Relaxed structures from a DFT study of the intrinsic stacking fault on (111) in a random zinc-blende ZnSe0.5S0.5 alloy

They can include metastable forms and reference structures, such as a clean host or a free molecule. Learned potentials proposed many of the starting structures, and made any amorphous part.

The alloy (36 S, 36 Se and 72 Zn atoms), relaxed in r2SCAN:
144
Lattice="11.7237 -6.7687 0 0 13.5374 0 -1.954 1.1281 19.1653" pbc="T T T"
Zn 1.939 5.724 0.331
Zn 0 9.023 0.343
Zn 3.88 9.06 0.309
Zn 9.872 -1.072 0.417
Zn -0.009 2.149 0.365
Zn 9.804 5.59 0.43
Zn 1.887 12.325 0.36
Zn 7.761 -4.449 0.484
Zn 5.878 -1.179 0.461
Zn 3.933 2.225 0.499
Zn 7.883 2.297 0.481
Zn 5.79 5.686 0.48
S 5.89 -1.096 2.803
Se -0.036 2.224 2.806
S 3.975 2.261 2.835
S 7.781 2.274 2.826
Se 1.969 5.63 2.78
S 5.899 5.625 2.831
S 9.715 5.634 2.786
Se -0.029 9.028 2.799
Se 3.943 9.046 2.763
S 7.811 9.01 2.836
Se 1.953 12.399 2.802
Se 9.745 -1.125 2.859
Zn 3.969 0.032 3.549
Zn 5.936 -3.319 3.551
Zn 7.757 0.064 3.632
Zn 2.016 3.311 3.563
Zn 5.882 3.408 3.618
Zn 9.68 3.426 3.555
Zn 3.989 6.742 3.568
Zn 7.81 6.771 3.598
Zn -0.088 13.468 3.598
Zn 9.696 -3.425 3.691
Zn 0.011 6.758 3.71
Zn 1.961 10.129 3.686
Se 5.899 -3.372 5.983
S 9.735 -3.378 6.044
Se 3.941 0.015 5.989
S 7.817 -0.001 5.985
Se 1.941 3.396 6
S 5.915 3.394 5.981
Se 9.734 3.385 5.987
S -0.019 6.758 6.041
Se 3.907 6.766 6
S 7.838 6.757 5.971
S 1.942 10.113 6.023
Se -0.039 13.548 6.032
Zn 9.748 1.071 6.734
Zn 7.858 -2.198 6.832
Zn 5.952 1.178 6.775
Zn -0.074 4.534 6.801
Zn 3.992 4.454 6.774
Zn 7.769 4.567 6.845
Zn 1.884 7.901 6.817
Zn 5.944 7.856 6.755
Zn 9.68 7.935 6.844
Zn 0.04 11.24 6.78
Zn 3.86 11.24 6.767
Zn 1.964 1.132 6.87
S -0.036 4.484 9.147
S 9.753 -5.623 9.194
S 7.841 -2.269 9.186
Se 3.92 -2.247 9.2
Se 5.883 1.149 9.221
Se 9.757 1.117 9.178
S 1.941 1.158 9.21
Se 3.911 4.488 9.21
S 7.826 4.546 9.208
S 1.921 7.866 9.159
Se 5.903 7.878 9.193
Se -0.014 11.307 9.211
Zn 9.77 -1.198 9.943
Zn -0.014 2.25 9.897
Zn 1.866 5.639 9.898
Zn 3.838 8.962 9.923
Zn 7.879 -4.467 10.002
Zn 5.959 -1.155 10.032
Zn 1.954 -1.037 9.995
Zn 9.709 5.701 10.015
Zn 0.049 8.995 9.977
Zn 3.846 2.21 10.078
Zn 7.835 2.357 10.062
Zn 5.917 5.595 10.055
Se 1.967 5.596 12.344
S 7.806 9.011 12.347
Se 1.966 -1.082 12.43
S 5.896 -1.087 12.383
Se 9.722 -1.133 12.377
Se -0.004 2.221 12.35
S 3.958 2.24 12.426
S 7.791 2.307 12.412
S 5.904 5.603 12.391
S 9.718 5.647 12.378
Se 3.941 9.016 12.354
Se -0.045 9.056 12.411
Zn 5.937 -3.32 13.099
Zn 3.987 6.716 13.133
Zn 7.802 6.781 13.11
Zn 9.707 -3.442 13.152
Zn 3.995 0.026 13.218
Zn 7.766 0.084 13.188
Zn 2.021 3.305 13.204
Zn 5.867 3.395 13.191
Zn 9.669 3.449 13.228
Zn 0.004 6.756 13.195
Zn 1.973 10.152 13.211
Zn -0.102 13.486 13.24
Se 5.864 -3.325 15.543
S 7.798 0.07 15.541
S 2.002 3.315 15.543
S 5.869 3.356 15.548
Se 9.786 -3.412 15.58
S 3.933 0.033 15.566
S 9.715 3.403 15.586
Se 3.912 6.721 15.57
Se 7.829 6.728 15.56
Se -0.017 6.77 15.62
Se 1.943 10.199 15.645
S -0.008 13.521 15.586
Zn 7.836 -2.137 16.332
Zn 1.961 1.091 16.289
Zn 5.857 1.144 16.314
Zn 0.11 4.438 16.335
Zn 3.928 4.4 16.338
Zn 3.924 -2.139 16.446
Zn 9.692 1.183 16.373
Zn 7.77 4.435 16.418
Zn 9.818 7.836 16.436
Zn 5.872 7.919 16.384
Zn -0.106 11.311 16.385
Zn 1.971 7.9 16.465
S 9.781 1.176 18.727
S -0.039 11.255 18.73
S 3.896 -2.242 18.799
Se 7.815 -2.234 18.769
Se 1.939 1.081 18.75
Se 5.887 1.143 18.766
Se 0.02 4.5 18.776
Se 3.925 4.522 18.788
S 7.832 4.503 18.781
S 9.756 7.824 18.778
S 1.95 7.934 18.804
Se 5.856 7.918 18.822

The alloy (36 S, 36 Se and 72 Zn atoms), relaxed in r2SCAN:
144
Lattice="11.7237 -6.7687 0 0 13.5374 0 0 -2.2562 19.1648" pbc="T T T"
Zn 1.943 5.718 0.35
Zn 3.876 9.047 0.315
Zn 0.003 2.148 0.399
Zn 3.921 2.217 0.405
Zn 11.71 2.263 0.414
Zn 5.776 5.692 0.369
Zn 1.878 12.335 0.359
Zn 7.758 -4.437 0.459
Zn 5.879 -1.184 0.467
Zn 9.856 -1.073 0.484
Zn 7.904 2.298 0.488
Zn 9.826 5.585 0.454
S 7.827 -4.463 2.803
Se 11.678 -4.541 2.849
Se 1.915 -1.148 2.8
S 5.931 -1.119 2.812
S 9.74 -1.108 2.828
Se 3.938 2.225 2.831
S 7.885 2.243 2.835
S 11.665 2.263 2.773
S 9.783 5.602 2.815
Se 1.919 5.652 2.805
Se 5.887 5.656 2.804
Se 3.909 9.034 2.773
Zn 7.905 6.834 3.515
Zn 5.912 -3.339 3.558
Zn 9.706 -3.323 3.625
Zn 3.976 -0.094 3.581
Zn 7.84 0.022 3.613
Zn 11.632 0.056 3.554
Zn 5.966 3.346 3.578
Zn 9.78 3.387 3.629
Zn 1.867 10.093 3.58
Zn 11.646 -6.825 3.71
Zn 1.948 3.364 3.685
Zn 3.904 6.766 3.686
Se 5.893 -3.368 5.994
S 9.772 -3.386 5.981
Se 3.897 0.002 6.013
S 7.867 0.008 5.978
Se 11.686 0.005 5.987
S 1.931 3.372 6.024
Se 5.868 3.377 6.009
S 9.795 3.372 5.989
S 3.895 6.735 6.023
Se 7.862 6.781 5.96
Se 1.916 10.164 6.02
S 11.689 -6.768 6.056
Zn 11.703 -2.313 6.727
Zn 9.811 -5.582 6.831
Zn 7.908 -2.207 6.774
Zn 5.947 1.065 6.78
Zn 1.881 1.152 6.799
Zn 3.836 4.516 6.804
Zn 7.899 4.48 6.758
Zn 1.992 7.859 6.78
Zn 5.823 7.851 6.758
Zn 3.914 -2.261 6.88
Zn 9.721 1.178 6.85
Zn 11.642 4.546 6.854
S 1.918 1.102 9.147
S 9.794 -5.653 9.184
Se 11.711 -2.266 9.172
S 3.894 -2.227 9.217
Se 7.837 -2.234 9.221
Se 5.864 1.105 9.214
S 9.779 1.161 9.212
S 3.873 4.484 9.151
Se 7.855 4.497 9.195
S 11.708 4.529 9.202
Se 1.94 7.926 9.21
Se 5.876 7.907 9.193
Zn 11.722 -4.58 9.938
Zn 1.939 -1.132 9.901
Zn 3.818 2.259 9.898
Zn 5.788 5.581 9.922
Zn 7.913 -4.539 10.033
Zn 11.663 2.314 10.019
Zn 2.003 5.612 9.971
Zn 9.832 5.688 10.003
Zn 3.911 9.114 9.994
Zn 5.801 -1.174 10.079
Zn 9.791 -1.029 10.064
Zn 7.871 2.213 10.056
Se 3.919 2.215 12.345
S 9.758 5.624 12.347
S 7.854 -4.471 12.384
Se 11.673 -4.52 12.373
Se 1.948 -1.166 12.353
S 5.914 -1.144 12.426
S 9.75 -1.082 12.414
S 7.858 2.217 12.391
S 11.673 2.256 12.381
Se 5.895 5.635 12.354
Se 1.909 5.672 12.406
Se 3.922 9.073 12.428
Zn 11.657 -6.827 13.149
Zn 5.942 3.333 13.131
Zn 9.757 3.393 13.108
Zn 7.891 6.834 13.103
Zn 5.953 -3.358 13.215
Zn 9.723 -3.301 13.197
Zn 3.974 -0.079 13.201
Zn 7.826 0.007 13.188
Zn 11.626 0.059 13.237
Zn 1.951 3.373 13.191
Zn 3.924 6.772 13.208
Zn 1.85 10.098 13.241
S 3.952 -0.07 15.539
S 7.834 -0.033 15.545
Se 7.822 6.835 15.548
S 5.893 -3.35 15.563
S 9.756 -3.312 15.553
Se 0.008 -0.027 15.576
S 11.67 0.013 15.599
Se 5.867 3.342 15.568
Se 9.787 3.34 15.557
Se 1.919 3.391 15.615
Se 3.889 6.825 15.64
S 1.939 10.13 15.588
Zn 9.795 -5.515 16.35
Zn 3.913 -2.303 16.273
Zn 7.814 -2.242 16.323
Zn 5.889 1.01 16.316
Zn 2.055 1.058 16.318
Zn 11.639 -2.198 16.415
Zn 9.73 1.05 16.424
Zn 3.911 4.521 16.434
Zn 7.837 4.538 16.378
Zn 1.84 7.925 16.408
Zn 5.872 8.014 16.441
Zn 0.046 11.226 16.436
Se 3.893 -2.329 18.729
Se 9.783 -5.608 18.79
Se 7.844 -2.246 18.779
S 11.722 -2.203 18.779
Se 1.955 1.126 18.756
Se 5.898 1.122 18.759
S 9.797 1.123 18.789
Se 7.835 4.536 18.814
S 11.709 4.453 18.778
S 3.878 4.554 18.768
S 1.901 7.866 18.758
S 5.838 7.908 18.793

The alloy (36 S, 36 Se and 72 Zn atoms), relaxed in r2SCAN:
144
Lattice="11.7237 -6.7687 0 0 13.5374 0 1.954 1.1281 19.1645" pbc="T T T"
Zn 3.881 9.05 0.326
Zn 5.867 -1.203 0.38
Zn 3.912 2.219 0.411
Zn 11.71 2.259 0.428
Zn 9.826 5.587 0.45
Zn 1.939 5.723 0.367
Zn 5.775 5.687 0.371
Zn 7.746 9.095 0.368
Zn 1.881 12.342 0.445
Zn 11.739 -4.614 0.479
Zn 9.875 -1.06 0.468
Zn 7.903 2.306 0.471
S 11.73 -4.561 2.833
Se 5.875 -1.131 2.817
S 9.811 -1.079 2.808
Se 3.882 2.233 2.838
S 7.895 2.28 2.815
S 11.676 2.265 2.79
Se 1.906 5.642 2.827
Se 5.869 5.624 2.807
S 9.83 5.608 2.811
Se 3.876 9.037 2.79
Se 7.847 9.048 2.804
S 1.887 12.401 2.794
Zn 9.862 -3.317 3.529
Zn 7.89 0.052 3.544
Zn 1.85 10.184 3.537
Zn 3.818 -0.072 3.589
Zn 11.67 0.073 3.644
Zn 5.939 3.31 3.582
Zn 9.801 3.404 3.625
Zn 7.913 6.726 3.55
Zn 11.718 6.756 3.629
Zn 1.873 3.346 3.687
Zn 3.896 6.76 3.693
Zn 5.86 10.135 3.702
Se 9.814 -3.37 5.969
Se 3.869 0.009 6.028
Se 7.853 0.02 5.986
S 11.729 0.002 5.992
S 1.918 3.393 6.041
Se 5.857 3.394 6.014
S 9.827 3.393 5.984
S 3.884 6.757 6.029
Se 7.822 6.76 5.989
S 11.744 6.753 5.989
S 5.848 10.114 6.034
Se 1.914 10.151 5.975
Zn 1.936 7.842 6.737
Zn 7.774 -2.296 6.759
Zn 11.766 -2.197 6.833
Zn 1.868 1.168 6.843
Zn 9.862 1.178 6.781
Zn 3.834 4.535 6.796
Zn 7.907 4.455 6.78
Zn 5.795 7.893 6.806
Zn 9.848 7.862 6.756
Zn 3.94 11.238 6.778
Zn 5.872 1.126 6.873
Zn 11.681 4.561 6.853
S 3.87 4.484 9.144
S 11.747 -2.27 9.186
Se 7.828 -2.245 9.195
S 1.937 1.145 9.194
S 5.848 1.157 9.212
Se 9.791 1.151 9.227
Se 7.82 4.491 9.214
S 11.734 4.543 9.214
Se 1.94 7.884 9.178
S 5.828 7.864 9.152
Se 9.807 7.88 9.194
Se 3.892 11.306 9.209
Zn 3.892 2.249 9.898
Zn 1.953 5.568 9.942
Zn 5.771 5.64 9.896
Zn 7.742 8.965 9.923
Zn 11.785 -4.468 10
Zn 9.866 -1.156 10.034
Zn 5.861 -1.038 9.993
Zn 3.957 8.993 9.97
Zn 1.893 12.468 10.016
Zn 7.752 2.211 10.078
Zn 11.745 2.355 10.069
Zn 9.826 5.598 10.058
S 11.715 -4.53 12.344
Se 5.872 5.599 12.343
Se 5.873 -1.079 12.428
S 9.807 -1.085 12.385
Se 3.903 2.216 12.351
S 7.867 2.246 12.424
S 11.706 2.304 12.418
Se 1.905 5.63 12.376
S 9.815 5.606 12.394
Se 7.849 9.023 12.355
Se 3.86 9.053 12.404
S 1.905 12.41 12.378
Zn 9.85 -3.318 13.102
Zn 7.894 6.719 13.126
Zn 11.717 6.779 13.112
Zn 3.802 -0.056 13.245
Zn 7.905 0.031 13.211
Zn 11.678 0.082 13.196
Zn 1.89 3.322 13.151
Zn 5.925 3.307 13.202
Zn 9.78 3.395 13.187
Zn 3.907 6.755 13.193
Zn 1.859 10.215 13.24
Zn 5.871 10.155 13.203
Se 9.786 -3.319 15.545
S 5.899 3.315 15.541
S 9.787 3.354 15.543
S 3.885 -0.024 15.594
S 7.841 0.041 15.558
S 11.714 0.07 15.552
Se 1.966 3.349 15.58
Se 7.814 6.724 15.563
Se 11.754 6.726 15.562
Se 3.875 6.771 15.617
S 1.906 10.17 15.602
Se 5.825 10.203 15.634
Zn 5.853 1.083 16.271
Zn 9.772 1.143 16.314
Zn 4.003 4.441 16.331
Zn 7.839 4.393 16.313
Zn 7.817 -2.145 16.395
Zn 11.763 -2.132 16.356
Zn 11.687 4.435 16.422
Zn 5.863 7.904 16.443
Zn 9.79 7.911 16.359
Zn 1.875 7.959 16.407
Zn 3.792 11.317 16.433
Zn 2.007 1.076 16.47
S 7.777 -2.26 18.738
Se 5.821 1.06 18.727
Se 11.76 -2.225 18.798
Se 9.805 1.14 18.767
Se 3.899 4.516 18.772
Se 7.842 4.502 18.755
S 11.758 4.509 18.786
S 5.829 7.94 18.78
Se 9.787 7.899 18.791
S 1.966 7.961 18.768
S 3.855 11.267 18.791
S 1.952 14.617 18.82

The alloy (36 S, 36 Se and 72 Zn atoms), relaxed in r2SCAN:
144
Lattice="11.7237 -6.7687 0 0 13.5374 0 0 -2.2562 19.1645" pbc="T T T"
Zn 1.937 7.919 0.306
Zn 5.798 7.937 0.343
Zn 3.87 11.194 0.302
Zn 11.722 -2.143 0.359
Zn 1.886 1.09 0.391
Zn 9.827 1.169 0.444
Zn 7.916 4.45 0.443
Zn 11.718 4.497 0.437
Zn 3.917 4.609 0.382
Zn 9.86 -5.673 0.461
Zn 7.741 -2.295 0.484
Zn 5.854 1.103 0.479
Se 3.909 -2.247 2.742
S 9.792 -5.663 2.814
S 7.83 -2.239 2.832
Se 11.678 -2.248 2.805
Se 1.919 1.107 2.831
S 5.925 1.109 2.818
S 9.731 1.164 2.795
Se 3.939 4.509 2.821
S 7.886 4.465 2.792
S 11.662 4.525 2.804
Se 1.927 7.925 2.764
Se 5.889 7.893 2.787
Zn 5.966 3.343 3.543
Zn 7.895 6.697 3.514
Zn 9.698 -3.448 3.619
Zn 5.914 -3.341 3.585
Zn 3.984 0.042 3.57
Zn 7.85 -0.005 3.607
Zn 11.628 0.06 3.574
Zn 9.786 3.363 3.627
Zn 1.877 10.23 3.576
Zn 11.651 -6.818 3.676
Zn 1.94 3.394 3.68
Zn 3.9 6.791 3.684
S 11.689 -6.767 6.034
Se 5.891 -3.366 6.018
S 9.773 -3.42 5.978
Se 3.904 0.029 6.009
S 7.88 -0.001 5.977
Se 11.69 0.003 6.005
S 1.927 3.376 6.022
Se 5.866 3.374 5.985
S 9.796 3.363 5.993
S 3.889 6.744 6.022
Se 7.851 6.751 5.964
Se 1.924 10.197 6.018
Zn 11.695 -2.323 6.728
Zn 9.804 -5.609 6.831
Zn 7.919 -2.218 6.773
Zn 5.963 1.069 6.779
Zn 1.876 1.156 6.797
Zn 3.836 4.519 6.793
Zn 7.894 4.458 6.771
Zn 5.821 7.845 6.763
Zn 1.992 7.883 6.77
Zn 3.919 -2.235 6.885
Zn 9.724 1.174 6.862
Zn 11.637 4.554 6.85
S 1.914 1.102 9.143
S 3.874 4.483 9.14
S 9.791 -5.662 9.185
Se 11.707 -2.271 9.173
S 3.895 -2.219 9.22
Se 7.842 -2.237 9.221
Se 5.869 1.106 9.213
S 9.779 1.158 9.222
Se 7.853 4.488 9.205
S 11.707 4.531 9.198
Se 1.941 7.933 9.202
Se 5.876 7.902 9.197
Zn 11.719 -4.585 9.94
Zn 1.937 -1.13 9.902
Zn 3.818 2.259 9.888
Zn 5.785 5.576 9.925
Zn 7.913 -4.543 10.033
Zn 11.664 2.317 10.017
Zn 2.003 5.614 9.956
Zn 9.831 5.682 10.008
Zn 3.912 9.118 9.991
Zn 5.807 -1.173 10.079
Zn 9.791 -1.033 10.071
Zn 7.872 2.208 10.07
Se 3.92 2.22 12.336
S 7.851 -4.473 12.384
Se 11.672 -4.521 12.375
Se 1.947 -1.16 12.354
S 5.916 -1.14 12.426
S 9.749 -1.083 12.42
S 7.859 2.217 12.405
S 11.675 2.26 12.378
Se 5.891 5.633 12.356
S 9.76 5.623 12.35
Se 1.909 5.675 12.392
Se 3.92 9.075 12.426
Zn 5.94 3.332 13.137
Zn 9.762 3.393 13.115
Zn 7.89 6.831 13.1
Zn 11.657 -6.827 13.159
Zn 5.951 -3.356 13.211
Zn 9.719 -3.305 13.198
Zn 3.975 -0.071 13.194
Zn 7.826 0.007 13.199
Zn 11.629 0.062 13.228
Zn 1.952 3.377 13.183
Zn 3.919 6.773 13.207
Zn 1.851 10.104 13.241
S 3.953 -0.055 15.532
Se 7.819 6.818 15.543
S 5.884 -3.35 15.558
S 9.749 -3.323 15.554
Se 0.009 -0.028 15.588
S 7.833 -0.038 15.558
S 11.677 0.014 15.587
Se 5.866 3.337 15.574
Se 9.801 3.335 15.564
Se 1.921 3.398 15.607
Se 3.881 6.824 15.64
S 1.941 10.14 15.589
Zn 9.784 -5.53 16.347
Zn 3.911 -2.282 16.262
Zn 7.806 -2.253 16.32
Zn 5.889 1.009 16.328
Zn 2.055 1.071 16.311
Zn 11.635 -2.197 16.388
Zn 9.74 1.042 16.418
Zn 3.913 4.522 16.435
Zn 7.844 4.519 16.373
Zn 1.838 7.937 16.401
Zn 5.872 8.008 16.417
Zn 0.053 11.228 16.455
Se 3.891 -2.281 18.711
S 11.711 -2.193 18.742
Se 1.96 1.14 18.744
S 1.893 7.897 18.749
Se 9.757 -5.632 18.784
Se 7.841 -2.265 18.772
Se 5.886 1.122 18.771
S 9.817 1.108 18.777
Se 7.835 4.507 18.803
S 3.885 4.558 18.765
S 5.848 7.903 18.76
S -0.001 11.221 18.798

The alloy (36 S, 36 Se and 72 Zn atoms), relaxed in r2SCAN:
144
Lattice="11.7237 -6.7687 0 0 13.5374 0 1.954 1.1281 19.1646" pbc="T T T"
Zn 1.932 7.913 0.32
Zn 3.875 11.192 0.328
Zn 11.729 -2.134 0.355
Zn 1.887 1.094 0.392
Zn 7.915 4.449 0.444
Zn 11.719 4.496 0.423
Zn 3.915 4.608 0.394
Zn 5.795 7.94 0.353
Zn 9.858 7.856 0.448
Zn 7.726 -2.304 0.466
Zn 5.845 1.109 0.452
Zn 9.841 1.167 0.453
S 7.8 -2.257 2.809
Se 11.692 -2.232 2.8
Se 1.923 1.122 2.833
S 5.911 1.124 2.785
S 9.76 1.155 2.807
Se 3.935 4.51 2.835
S 7.885 4.459 2.794
S 11.665 4.524 2.784
Se 1.915 7.91 2.781
Se 5.886 7.9 2.8
S 9.792 7.853 2.798
Se 3.922 11.292 2.776
Zn 9.7 -3.447 3.523
Zn 7.835 -0.005 3.513
Zn 5.964 3.34 3.547
Zn 7.887 6.692 3.518
Zn 3.989 0.06 3.578
Zn 9.794 3.368 3.618
Zn 1.869 10.223 3.558
Zn 11.636 0.043 3.665
Zn 1.933 3.402 3.711
Zn 11.666 6.712 3.657
Zn 3.902 6.793 3.694
Zn 5.914 10.182 3.666
Se 9.788 -3.403 5.971
Se 3.903 0.04 6.02
Se 7.847 0.009 5.968
S 11.726 -0.01 6.008
Se 5.86 3.398 5.993
S 9.83 3.382 5.982
Se 7.811 6.75 5.968
S 11.734 6.741 6.013
S 3.88 6.768 6.032
S 5.857 10.127 6.009
Se 1.92 10.162 5.994
S 1.927 3.403 6.059
Zn 1.931 7.847 6.744
Zn 7.772 -2.298 6.772
Zn 11.75 -2.215 6.823
Zn 1.875 1.166 6.83
Zn 9.852 1.168 6.776
Zn 3.847 4.545 6.803
Zn 7.908 4.45 6.774
Zn 9.829 7.839 6.775
Zn 5.796 7.906 6.791
Zn 3.956 11.261 6.76
Zn 5.895 1.141 6.889
Zn 11.676 4.551 6.87
S 3.876 4.489 9.148
S 5.83 7.871 9.139
S 11.742 -2.277 9.181
Se 7.827 -2.244 9.203
S 1.941 1.145 9.186
Se 9.788 1.146 9.223
S 5.855 1.166 9.221
Se 7.822 4.492 9.21
S 11.733 4.539 9.227
Se 1.941 7.885 9.184
Se 9.803 7.873 9.207
Se 3.897 11.316 9.195
Zn 3.892 2.253 9.897
Zn 1.949 5.565 9.936
Zn 5.776 5.648 9.892
Zn 7.739 8.965 9.926
Zn 11.787 -4.473 9.999
Zn 9.868 -1.158 10.037
Zn 5.862 -1.033 9.995
Zn 3.96 9.002 9.96
Zn 1.897 12.47 10.012
Zn 7.76 2.216 10.085
Zn 11.741 2.349 10.073
Zn 9.825 5.591 10.069
S 11.714 -4.533 12.345
Se 5.873 5.604 12.339
Se 5.872 -1.079 12.429
S 9.805 -1.091 12.387
Se 3.901 2.222 12.35
S 7.869 2.244 12.43
S 11.701 2.299 12.422
Se 1.902 5.631 12.373
S 9.812 5.6 12.404
Se 7.844 9.019 12.358
Se 3.862 9.059 12.395
S 1.906 12.413 12.374
Zn 9.846 -3.325 13.1
Zn 7.893 6.718 13.136
Zn 11.715 6.776 13.113
Zn 3.803 -0.051 13.241
Zn 7.905 0.028 13.214
Zn 11.673 0.077 13.199
Zn 1.887 3.325 13.156
Zn 5.926 3.311 13.195
Zn 9.78 3.391 13.201
Zn 3.905 6.761 13.183
Zn 1.858 10.216 13.227
Zn 5.872 10.156 13.21
Se 9.775 -3.333 15.544
S 5.907 3.327 15.533
S 3.895 -0.015 15.588
S 7.84 0.036 15.561
S 11.705 0.062 15.554
S 9.787 3.347 15.559
Se 1.965 3.358 15.585
Se 7.817 6.725 15.573
Se 11.754 6.721 15.564
Se 3.878 6.784 15.608
S 1.909 10.172 15.586
Se 5.833 10.206 15.642
Zn 5.864 1.099 16.262
Zn 9.764 1.133 16.325
Zn 7.842 4.398 16.323
Zn 4.011 4.457 16.31
Zn 7.823 -2.146 16.412
Zn 11.741 -2.145 16.35
Zn 2.009 1.077 16.45
Zn 11.693 4.427 16.418
Zn 5.867 7.907 16.444
Zn 9.796 7.904 16.373
Zn 1.867 7.96 16.381
Zn 3.795 11.322 16.41
Se 5.838 1.094 18.711
Se 3.915 4.526 18.743
S 1.945 7.962 18.733
S 7.791 -2.255 18.754
Se 11.715 -2.246 18.788
Se 9.8 1.121 18.777
Se 7.837 4.515 18.764
S 11.769 4.49 18.777
S 5.837 7.942 18.776
Se 9.782 7.89 18.803
S 3.854 11.277 18.759
S 1.957 14.606 18.791

The alloy (36 S, 36 Se and 72 Zn atoms), relaxed in r2SCAN:
144
Lattice="11.7237 -6.7687 0 0 13.5374 0 -1.954 1.1281 19.1647" pbc="T T T"
Zn 1.894 1.087 0.347
Zn 1.925 7.92 0.311
Zn 5.812 7.934 0.345
Zn 3.865 11.19 0.324
Zn -0.012 4.633 0.363
Zn 3.934 4.601 0.375
Zn 0.006 11.258 0.418
Zn 9.843 -5.671 0.47
Zn 7.742 -2.298 0.479
Zn 5.856 1.114 0.495
Zn 9.832 1.155 0.453
Zn 7.903 4.461 0.45
S 7.831 -2.243 2.824
Se 1.935 1.106 2.775
S 5.929 1.133 2.839
S 9.743 1.135 2.805
Se -0.066 4.534 2.812
Se 3.97 4.495 2.811
S 7.862 4.49 2.802
Se 1.896 7.923 2.773
Se 5.919 7.89 2.788
S 9.761 7.881 2.828
S -0.036 11.279 2.777
Se 3.897 11.283 2.772
Zn 9.776 3.369 3.524
Zn 5.923 -3.346 3.58
Zn 7.838 -0.017 3.6
Zn 3.984 0.053 3.565
Zn 1.939 3.395 3.59
Zn 5.982 3.352 3.638
Zn 7.895 6.695 3.625
Zn 3.899 6.798 3.6
Zn 1.873 10.209 3.643
Zn -0.066 13.494 3.57
Zn 9.691 -3.441 3.651
Zn -0.091 6.815 3.67
Se 5.895 -3.381 6.009
S 9.733 -3.385 6.018
Se -0.028 0.02 6.014
Se 3.946 0.022 6.004
S 7.841 -0.024 5.967
Se 1.933 3.409 6.025
S 5.937 3.382 5.998
Se 9.752 3.374 5.97
S 7.846 6.738 5.993
S -0.037 6.767 6.013
Se 3.89 6.774 6.027
S 1.926 10.133 5.992
Zn 9.747 1.07 6.746
Zn 7.866 -2.211 6.833
Zn 5.977 1.159 6.771
Zn -0.09 4.546 6.796
Zn 4.003 4.451 6.77
Zn 5.945 7.844 6.765
Zn 1.859 7.92 6.802
Zn 9.689 7.934 6.839
Zn 3.847 11.24 6.764
Zn 0.037 11.253 6.78
Zn 1.965 1.138 6.879
Zn 7.792 4.55 6.857
S -0.043 4.492 9.143
S 1.911 7.874 9.146
S 9.756 -5.62 9.19
S 7.842 -2.274 9.187
Se 3.913 -2.249 9.198
Se 5.889 1.143 9.22
Se 9.754 1.117 9.184
S 1.94 1.163 9.216
Se 3.914 4.489 9.209
S 7.832 4.539 9.218
Se 5.902 7.872 9.202
Se -0.014 11.314 9.207
Zn 9.765 -1.198 9.949
Zn -0.016 2.257 9.897
Zn 1.864 5.645 9.885
Zn 3.832 8.96 9.92
Zn 7.88 -4.471 10.004
Zn 5.958 -1.162 10.03
Zn 1.953 -1.033 9.998
Zn 9.711 5.705 10.017
Zn 0.045 9.002 9.972
Zn 3.852 2.21 10.074
Zn 7.834 2.352 10.073
Zn 5.92 5.589 10.062
Se 1.966 5.602 12.334
S 7.807 9.005 12.348
Se 1.965 -1.078 12.431
S 5.898 -1.092 12.382
Se 9.719 -1.136 12.383
Se -0.006 2.223 12.35
S 3.963 2.242 12.423
S 7.795 2.3 12.421
S 5.905 5.598 12.399
S 9.723 5.645 12.377
Se 3.939 9.016 12.352
Se -0.046 9.06 12.404
Zn 5.937 -3.325 13.099
Zn 3.986 6.715 13.133
Zn 7.807 6.774 13.111
Zn 9.704 -3.445 13.158
Zn 3.999 0.027 13.21
Zn 7.764 0.078 13.2
Zn 2.021 3.311 13.193
Zn 5.872 3.389 13.197
Zn 9.671 3.448 13.232
Zn 0.002 6.761 13.186
Zn 1.97 10.156 13.209
Zn -0.104 13.489 13.244
Se 5.862 -3.333 15.542
S 1.996 3.328 15.531
Se 9.779 -3.412 15.587
S 3.934 0.033 15.557
S 7.792 0.062 15.556
S 5.88 3.346 15.555
S 9.72 3.403 15.59
Se 3.907 6.723 15.572
Se 7.845 6.715 15.561
Se -0.03 6.787 15.609
Se 1.93 10.208 15.642
S -0.014 13.528 15.592
Zn 7.83 -2.147 16.345
Zn 1.962 1.1 16.261
Zn 5.851 1.133 16.326
Zn 3.936 4.393 16.317
Zn 0.1 4.461 16.311
Zn 3.917 -2.143 16.424
Zn 9.68 1.189 16.381
Zn 7.781 4.426 16.431
Zn 1.959 7.91 16.448
Zn 5.889 7.902 16.361
Zn -0.113 11.322 16.396
Zn 9.816 7.844 16.454
Se 1.952 1.094 18.711
S 9.757 1.191 18.733
Se 0.004 4.535 18.744
S -0.052 11.277 18.742
Se 7.804 -2.249 18.782
Se 5.884 1.121 18.78
Se 3.939 4.502 18.758
S 7.855 4.489 18.792
S 9.758 7.838 18.796
S 1.931 7.946 18.78
Se 5.882 7.889 18.79
S 3.89 11.287 18.768
